Relaxed point defects in ThCdCu6Al8O24 (Pm-3)

Each is one defect in a periodic cell, named by the atoms that it adds and removes. Nearby atoms may have rearranged, and its site needn't be the most stable one. Unless it was free, the lattice is the bulk crystal's, which may come from another functional.

One O vacancy (Al16Cd2Cu12O47Th2, net moment 2 μB), relaxed in r2SCAN:
79
Lattice="-7.1439 -7.1439 0 0 7.1439 7.1439 -7.1439 0 -7.1439" pbc="T T T"
O -10.716 -4.846 -5.785
O -10.716 -2.341 -5.794
Al -12.471 -5.347 -5.33
Al -8.959 -1.848 -5.333
O -7.154 -1.255 -4.956
O -7.179 1.281 -4.956
O -12.949 -3.587 -4.851
O -8.483 -3.587 -4.851
Cd -10.716 -3.594 -3.653
Cu -10.716 -7.124 -3.565
O -11.975 -5.766 -3.575
O -9.457 -5.766 -3.575
Cu -7.094 0.033 -3.595
O -11.947 -1.439 -3.545
O -9.485 -1.439 -3.545
Cu -10.716 -0.038 -3.543
O -12.97 -3.531 -2.325
O -8.461 -3.531 -2.325
O -7.021 -1.217 -2.22
O -7.112 1.28 -2.201
Al -12.727 -1.754 -1.921
Al -8.705 -1.754 -1.921
Al -8.996 -5.273 -1.834
Al -5.279 -1.826 -1.821
Al -8.966 1.782 -1.832
Al -5.291 1.871 -1.834
O -10.716 -4.597 -1.476
O -12.182 -0.081 -1.314
O -9.249 -0.081 -1.314
O -4.916 0.041 -1.239
O -2.228 0.041 -1.239
O -8.463 -2.212 -0.08
O -5.825 4.932 -0.08
O -8.424 -4.962 -0.006
O -5.907 -4.962 -0.016
Cu -7.174 -3.582 -0.021
O -5.92 -2.185 -0.014
Cu -10.716 -0.031 -0.011
Th -7.132 0.023 0.012
Cu -3.572 0.003 0.028
Th -0.012 0.023 0.012
O -8.381 2.182 -0.016
O -5.864 2.182 -0.006
Cu -10.716 3.536 0.001
Cu -7.114 3.562 -0.021
O -8.368 4.959 -0.014
Cu -3.572 3.595 0.079
O -12.2 0.016 1.271
O -9.232 0.016 1.271
O -4.959 -0.032 1.272
O -2.185 -0.032 1.272
O -3.572 2.259 1.443
O -3.572 4.906 1.379
Al -8.994 -1.77 1.834
Al -5.329 -1.848 1.811
Al -8.96 1.797 1.814
Al -5.29 1.814 1.845
Al -1.854 1.814 1.845
Al -5.294 5.374 1.834
O -7.134 -1.255 2.188
O -7.109 1.281 2.188
O -5.76 3.59 2.291
O -1.384 3.59 2.291
Cu -7.193 0.033 3.549
Cu -7.11 3.564 3.543
Cu -0.034 3.564 3.543
O -4.833 1.311 3.586
O -2.311 1.311 3.586
Cd -3.572 3.569 3.558
O -4.812 5.804 3.59
O -2.332 5.804 3.59
O -5.746 3.559 4.801
O -1.397 3.559 4.801
O -7.267 -1.217 4.924
O -7.176 1.28 4.943
Al -5.322 1.782 5.312
Al -1.865 5.318 5.323
O -3.572 2.259 5.803
O -3.572 4.805 5.803
